Relaxed point defects in Zn2WO4 (C2/c)

Each is one defect in a periodic cell, named by the atoms that it adds and removes. Nearby atoms may have rearranged, and its site needn't be the most stable one. Unless it was free, the lattice is the bulk crystal's, which may come from another functional.

Bi in place of one W atom (BiO40W9Zn20, charge +1), loosely relaxed in r2SCAN:
70
Lattice="0.0965 -5.4507 -8.6601 0.0965 5.4507 -8.6601 9.9551 0 -4.3557" pbc="T T T"
O 5.923 0.529 -18.774
Zn 9.625 -1.848 -17.63
Zn 6.86 1.401 -17.266
O 4.918 -0.491 -16.612
W 3.538 1.114 -16.24
O 10.001 -0.613 -16.009
O 2.253 -0.594 -15.849
Zn 8.399 0.905 -15.596
Zn 0.273 1.275 -15.238
Zn 6.046 -1.094 -15.018
Zn 9.59 3.934 -14.964
O 3.936 0.656 -14.452
O 7.741 3.204 -14.409
O 4.212 -2.033 -14.296
W 2.717 -1.081 -14.083
O 1.491 -2.384 -13.924
O 9.132 -2.365 -13.752
O 9.13 0.46 -13.765
O 5.021 3.278 -13.833
O 1.209 0.461 -13.708
Zn 7.196 0.01 -13.195
Zn 8.535 -3.963 -12.868
Zn 5.154 1.449 -12.943
O 2.955 -0.553 -12.282
O 6.827 4.848 -12.348
O 2.983 2.155 -12.198
O 6.8 -3.313 -12.15
W 5.427 -4.379 -11.869
W 1.585 1.089 -11.939
O 0.234 2.225 -11.656
Zn 8.701 4.764 -11.639
O 4.084 -3.216 -11.537
O 7.883 -0.721 -11.537
Zn 2.131 -4.111 -10.974
Zn 6.964 1.985 -11.029
Zn 3.611 -1.496 -10.686
O 8.722 3.103 -10.73
O 1.761 -2.248 -10.253
O 9.62 -2.383 -10.156
O 1.805 0.515 -10.177
O 9.909 0.32 -10.132
W 8.379 -1.075 -9.887
O 5.769 3.118 -9.931
W 0.363 -1.131 -9.785
W 4.499 4.305 -9.714
O 3.077 3.284 -9.461
O 6.955 -2.118 -9.357
O 7.164 0.653 -9.397
O 2.974 -4.921 -9.341
Zn 1.399 4.383 -9.047
Zn 5.218 -1.336 -8.799
Zn 3.197 0.089 -8.815
O 1.092 -0.728 -8.076
O 4.736 -3.164 -7.956
O 8.843 -0.547 -7.96
O 8.81 2.245 -7.786
W 7.478 1.118 -7.593
Bi 0.547 1.46 -7.498
O 2.77 1.199 -7.359
O 1.988 -3.311 -7.278
O 5.978 -0.444 -7.228
O 6.139 2.297 -7.206
Zn 4.363 1.645 -6.496
Zn 1.576 -1.442 -6.252
O 7.772 0.503 -5.806
W 6.327 -1.085 -5.467
O 4.962 0.547 -5.003
Zn 3.065 -1.371 -4.396
Zn 0.857 0.308 -4.034
O 4.056 -0.597 -2.855

Bi in place of one W atom (BiO40W9Zn20, charge -1), loosely relaxed in r2SCAN:
70
Lattice="0.0965 -5.4507 -8.6601 0.0965 5.4507 -8.6601 9.9551 0 -4.3557" pbc="T T T"
O 6.075 0.567 -18.782
Zn 9.406 -1.335 -17.515
Zn 6.965 1.388 -17.196
Zn 0.581 -0.375 -16.768
O 5.011 -0.617 -16.614
W 3.712 1.047 -16.235
O 2.311 -0.649 -15.822
Zn 8.115 0.818 -15.251
Zn 5.984 -1.328 -15.068
Zn 9.475 3.751 -15.143
O 4.072 0.475 -14.456
O 7.687 3.05 -14.47
O 4.088 -2.284 -14.385
W 2.702 -1.195 -14.07
O 1.366 -2.36 -13.809
O 9.267 -2.298 -13.681
O 1.268 0.444 -13.712
O 9.249 0.43 -13.726
O 5.082 3.227 -13.73
Zn 7.442 -1.156 -13.26
Zn 8.765 -4.084 -12.899
Zn 4.828 1.259 -12.767
O 3.036 -0.596 -12.299
O 2.955 2.159 -12.257
O 6.935 4.86 -12.307
O 7.016 -3.298 -12.222
Bi 10.008 1.736 -12.159
W 5.611 -4.366 -11.882
W 1.592 1.03 -11.928
O 0.262 2.174 -11.734
O 4.279 -3.206 -11.578
O 8.113 2.299 -11.637
O 0.288 -0.598 -11.526
O 7.863 -0.642 -11.465
Zn 6.562 1.205 -11.201
Zn 2.362 -4.159 -10.947
Zn 3.857 -1.362 -10.654
Zn 7.866 4.002 -10.697
O 9.738 -2.344 -10.182
O 1.998 -2.258 -10.13
O 1.992 0.539 -10.134
O 9.953 0.331 -10.047
O 6.04 3.286 -10.03
W 8.52 -1.065 -9.83
W 0.658 -1.134 -9.658
W 4.584 4.252 -9.741
O 3.423 2.959 -9.528
O 3.197 -4.979 -9.339
O 7.164 -2.188 -9.278
O 7.137 0.551 -9.326
O 0.329 3.546 -9.109
Zn 5.318 -1.291 -8.814
Zn 3.365 0.969 -8.78
O 1.233 -0.717 -7.995
O 4.93 -3.24 -7.898
O 8.857 -0.569 -7.926
O 8.893 2.209 -7.865
W 7.545 1.074 -7.57
O 2.235 -3.332 -7.252
O 6.059 -0.517 -7.155
O 6.213 2.229 -7.211
Zn 4.301 1.316 -6.652
Zn 0.427 -3.972 -6.585
Zn 1.676 -0.884 -6.112
O 7.888 0.444 -5.793
W 6.38 -1.16 -5.398
O 5.089 0.542 -4.998
Zn 3.179 -1.372 -4.414
Zn 0.754 1.1 -4.054
O 4.117 -0.562 -2.843

Bi in place of one W atom (BiO40W9Zn20, atomic moments summing to 0.7 μB), loosely relaxed in r2SCAN:
70
Lattice="0.0965 -5.4507 -8.6601 0.0965 5.4507 -8.6601 9.9551 0 -4.3557" pbc="T T T"
O 5.951 0.533 -18.771
Zn 9.47 -1.722 -17.75
Zn 6.891 1.39 -17.253
O 4.944 -0.506 -16.619
W 3.544 1.11 -16.236
O 10.034 -0.542 -15.982
O 2.258 -0.584 -15.853
Zn 8.413 0.897 -15.573
Zn 0.215 1.232 -15.193
Zn 6.03 -1.13 -15.021
Zn 9.627 3.982 -14.976
O 3.954 0.643 -14.455
O 7.788 3.23 -14.395
O 4.164 -2.051 -14.285
W 2.682 -1.07 -14.072
O 1.393 -2.306 -13.922
O 9.11 -2.356 -13.81
O 5.07 3.281 -13.821
O 1.283 0.523 -13.696
O 9.119 0.473 -13.728
Zn 7.154 -0.022 -13.208
Zn 8.604 -3.993 -12.867
Zn 5.074 1.437 -12.9
O 2.966 -0.56 -12.266
O 6.839 4.879 -12.332
O 6.839 -3.307 -12.153
O 3.061 2.139 -12.174
W 5.462 -4.364 -11.869
W 1.619 1.103 -11.912
O 0.296 2.272 -11.653
O 4.116 -3.204 -11.523
O 7.871 -0.735 -11.538
Zn 8.548 4.741 -11.332
Zn 6.883 1.864 -11.099
Zn 2.152 -4.118 -10.988
O 8.66 2.83 -10.977
Zn 3.615 -1.491 -10.665
O 1.769 -2.262 -10.263
O 9.909 0.296 -10.16
O 1.832 0.529 -10.151
O 9.62 -2.391 -10.135
O 5.803 3.123 -9.971
W 8.381 -1.081 -9.887
W 0.378 -1.14 -9.791
W 4.531 4.304 -9.722
O 3.114 3.279 -9.458
O 7.128 0.623 -9.4
O 2.992 -4.919 -9.347
O 6.964 -2.131 -9.341
Zn 1.43 4.398 -9.056
Zn 5.221 -1.344 -8.778
Zn 3.177 0.069 -8.762
O 1.082 -0.771 -8.083
O 4.757 -3.178 -7.953
O 8.845 -0.516 -7.972
O 8.759 2.309 -7.886
W 7.476 1.134 -7.613
Bi 0.428 1.495 -7.547
O 2.017 -3.306 -7.266
O 2.748 1.171 -7.316
O 5.996 -0.453 -7.215
O 6.114 2.287 -7.212
Zn 4.343 1.633 -6.494
Zn 1.578 -1.428 -6.251
O 7.791 0.534 -5.823
W 6.366 -1.071 -5.455
O 4.989 0.562 -4.996
Zn 3.086 -1.367 -4.403
Zn 0.863 0.375 -4.074
O 4.067 -0.583 -2.855
